Relaxed crystal structures

PbTiO3 (R3m), relaxed in r2SCAN+rVV10:
{"group": "R3m", "cell": {"a": 5.568, "c": 6.907}, "sites": [["Pb", "3a", 0, 0, 0], ["Ti", "3a", 0, 0, 0.5182], ["O", "9b", 0.1688, 0.3376, 0.3872]]}

PbTiO3 (R-3c), relaxed in r2SCAN+rVV10:
{"group": "R-3c", "cell": {"a": 5.552, "c": 13.577}, "sites": [["Pb", "6a", 0, 0, 0.25], ["Ti", "6b", 0, 0, 0], ["O", "18e", 0.5191, 0, 0.25]]}

PbTiO3 (Cmcm), relaxed in r2SCAN+rVV10:
{"group": "Cmcm", "cell": {"a": 5.567, "b": 5.603, "c": 15.665}, "sites": [["Pb", "4a", 0, 0, 0], ["Pb", "4c", 0, 0.0428, 0.25], ["Ti", "8f", 0, 0.5197, 0.1246], ["O", "4b", 0, 0.5, 0], ["O", "4c", 0, 0.4834, 0.25], ["O", "16h", 0.2479, 0.2399, 0.1245]]}
